Relaxed surfaces of Ag3PO4 (P-43n)

Miller indices refer to the conventional cell with roughly a = 6.0 Å. A slab's termination, or an adsorbate's site, needn't be the most stable one. Unless it was free, the lattice is the bulk crystal's, which may come from another functional.

A (100) slab (24 Ag, 32 O and 8 P atoms), relaxed in r2SCAN with the first 22 atoms held:
64
Lattice="8.5124 0 0 0 8.5124 0 0 0 26.4384" pbc="T T F"
P 4.256 0 11.714
Ag 1.064 1.064 11.714
Ag 3.192 3.192 11.714
P 0 4.256 11.714
Ag 5.32 5.32 11.714
Ag 7.448 7.448 11.714
O 2.99 0 12.61
O 5.523 0 12.61
O 1.266 4.256 12.61
O 7.246 4.256 12.61
Ag 6.384 2.128 13.219
Ag 2.128 6.384 13.219
O 0 1.266 13.828
O 4.256 2.99 13.828
O 4.256 5.523 13.828
O 0 7.246 13.828
P 0 0 14.724
Ag 3.192 1.064 14.724
Ag 1.064 3.192 14.724
P 4.256 4.256 14.724
Ag 7.448 5.32 14.724
Ag 5.32 7.448 14.724
Ag 2.128 6.384 7.618
O 0.093 1.297 7.819
O 4.163 2.959 7.819
O 4.088 5.556 7.782
O 0.168 7.213 7.782
P 0.07 0.018 8.638
P 4.186 4.238 8.638
Ag 3.133 1.168 8.697
Ag 1.123 3.089 8.697
Ag 7.424 5.453 8.713
Ag 5.345 7.316 8.713
O 5.516 4.363 9.466
O 7.253 8.406 9.466
O 1.309 0.019 9.614
O 2.948 4.238 9.614
Ag 6.384 2.128 10.131
Ag 2.128 6.384 10.423
O 4.283 1.263 10.82
O 8.485 2.994 10.82
O 0.009 5.528 10.826
O 4.247 7.24 10.826
O 7.24 0.009 15.613
O 5.528 4.247 15.613
O 2.994 4.283 15.618
O 1.263 8.485 15.618
Ag 6.384 2.128 16.015
Ag 2.128 6.384 16.307
O 4.238 1.309 16.825
O 0.019 2.948 16.825
O 8.406 5.516 16.973
O 4.363 7.253 16.973
Ag 1.168 1.123 17.742
Ag 3.089 3.133 17.742
Ag 5.453 5.345 17.725
Ag 7.316 7.424 17.725
P 4.238 0.07 17.8
P 0.018 4.186 17.8
O 2.959 0.093 18.619
O 1.297 4.163 18.619
O 5.556 0.168 18.657
O 7.213 4.088 18.657
Ag 6.384 2.128 18.82

A (311) slab (36 Ag, 48 O and 12 P atoms), relaxed in r2SCAN with the first 41 atoms held:
96
Lattice="8.5124 0 0 4.2562 14.1163 0 0 0 26.5418" pbc="T T F"
O 4.256 0.244 11.002
Ag 6.384 1.283 11.186
Ag 7.448 4.812 11.186
O 8.512 6.936 11.175
Ag 11.705 11.87 11.186
P 4.256 3.85 11.64
O 2.99 8.601 11.737
O 5.523 8.601 11.737
O 4.256 5.377 11.91
Ag 1.064 2.887 12.093
Ag 2.128 6.416 12.093
Ag 9.576 9.946 12.093
O 8.512 12.069 12.082
P 4.256 8.983 12.547
O 5.523 13.734 12.645
O 11.502 13.734 12.645
O 4.256 10.511 12.817
Ag 3.192 0.962 13.001
O 4.256 3.086 12.99
Ag 7.448 8.021 13.001
Ag 6.384 11.55 13.001
P 0 0 13.455
O 7.246 4.751 13.552
O 9.779 4.751 13.552
O 8.512 1.527 13.725
Ag 6.384 2.567 13.908
Ag 5.32 6.096 13.908
O 4.256 8.219 13.897
Ag 9.576 13.154 13.908
P 8.512 5.133 14.362
O 7.246 9.885 14.459
O 9.779 9.885 14.459
O 8.512 6.661 14.632
Ag 3.192 4.171 14.816
Ag 10.641 7.7 14.816
Ag 11.705 11.229 14.816
O 4.256 13.353 14.805
P 8.512 10.266 15.269
O 2.99 0.901 15.367
O 5.523 0.901 15.367
O 8.512 11.794 15.539
O 5.112 10.333 7.128
O 11.223 11.195 7.41
Ag 7.022 11.465 7.873
O 7.595 1.725 8.015
Ag 6.057 8.695 8.07
P 4.096 11.11 8.05
O 4.681 12.513 8.31
O 1.541 2.314 8.378
Ag 9.669 10.314 8.56
Ag 11.12 13.871 8.711
Ag 5.636 2.506 8.766
P 8.638 2.409 8.966
O 9.705 7.103 8.958
O 7.152 7.181 9.056
O 8.221 3.875 9.188
Ag 3.069 8.297 9.373
O 4.032 10.329 9.415
Ag 3.012 1.366 9.586
Ag 1.785 4.982 9.595
P 8.483 7.585 9.769
O 8.505 9.139 9.927
O 7.328 12.416 9.882
O 9.84 12.488 9.932
O 8.59 1.654 10.349
Ag 5.199 13.574 10.296
Ag 5.399 6.628 10.424
Ag 6.288 10.365 10.467
P 8.561 12.821 10.73
O 2.985 3.515 10.825
O 5.505 3.489 10.801
O 3.757 6.226 15.622
Ag 1.189 2.237 15.67
O 8.47 4.341 15.723
Ag 5.266 9.259 15.777
Ag 6.391 12.855 16.016
P 4.253 1.24 16.24
Ag 6.094 3.971 16.417
O 4.245 2.766 16.482
O 4.67 11.329 16.537
Ag 7.3 0.324 16.601
O 8.523 9.476 16.636
Ag 7.259 7.546 16.716
Ag 1.607 4.941 17.042
P 4.214 6.496 17.104
O 5.719 6.085 17.218
Ag 10.892 9.359 17.309
O 4.122 8.012 17.367
O 4.232 0.399 17.501
Ag 6.916 10.409 17.919
Ag 9.706 12.786 17.862
O 4.369 13.407 17.939
O 3.313 5.677 18.028
P 4.273 11.872 17.97
O 11.314 11.409 18.246
O 5.266 11.244 18.952

A (110) slab with O added as an adsorbate (12 Ag, 17 O and 4 P atoms), relaxed in RPBE with the first 19 atoms held:
33
Lattice="6.2287 0 0 0 8.8087 0 0 0 23.2087" pbc="T T F"
Ag 3.962 2.513 6.477
O 1.158 4.743 6.884
O 4.218 8.748 6.879
Ag 3.208 5.326 7.279
Ag 0.045 7.847 7.257
O 5.726 3 7.858
O 2.41 1.388 8.001
P 0.164 4.408 8.035
P 3.21 0.033 8.08
O 5.258 5.531 8.063
O 2.181 7.642 8.056
Ag 0 1.101 9.253
Ag 3.114 3.303 9.253
O 4.025 0 9.44
O 0.911 4.404 9.44
Ag 1.557 6.607 10.354
Ag 4.672 6.607 10.354
O 0.911 0 11.269
O 4.025 4.404 11.269
Ag 3.277 1.11 11.32
Ag 6.154 3.176 11.29
O 2.251 2.902 12.355
P 3.023 4.241 12.464
O 2.091 5.491 12.533
P 0.102 0.014 12.624
O 5.282 7.637 12.606
O 5.525 1.371 12.738
Ag 0.167 5.351 13.54
Ag 3.185 7.89 13.478
O 1.1 8.704 13.825
O 3.768 4.028 13.896
Ag 0.648 2.573 14.289
O 4.487 5.253 14.353

A (110) slab with CO added as an adsorbate (12 Ag, 1 C, 17 O and 4 P atoms), relaxed in RPBE with the first 19 atoms held:
34
Lattice="6.2287 0 0 0 8.8087 0 0 0 23.2087" pbc="T T F"
Ag 3.962 2.513 6.477
O 1.158 4.743 6.884
O 4.218 8.748 6.879
Ag 3.208 5.326 7.279
Ag 0.045 7.847 7.257
O 5.726 3 7.858
O 2.41 1.388 8.001
P 0.164 4.408 8.035
P 3.21 0.033 8.08
O 5.258 5.531 8.063
O 2.181 7.642 8.056
Ag 0 1.101 9.253
Ag 3.114 3.303 9.253
O 4.025 0 9.44
O 0.911 4.404 9.44
Ag 1.557 6.607 10.354
Ag 4.672 6.607 10.354
O 0.911 0 11.269
O 4.025 4.404 11.269
Ag 0.063 3.17 11.245
Ag 3.297 1.287 11.341
P 3.222 4.403 12.641
O 2.071 5.494 12.566
P 0.174 0.118 12.651
O 5.312 7.794 12.749
O 5.744 1.545 12.771
O 2.556 2.971 12.783
Ag 0.014 5.257 13.319
Ag 3.239 8.036 13.407
O 4.183 4.733 13.812
O 1.22 8.792 13.825
Ag 1.138 2.388 14.496
C 0.762 3.027 16.364
O 0.532 3.414 17.415
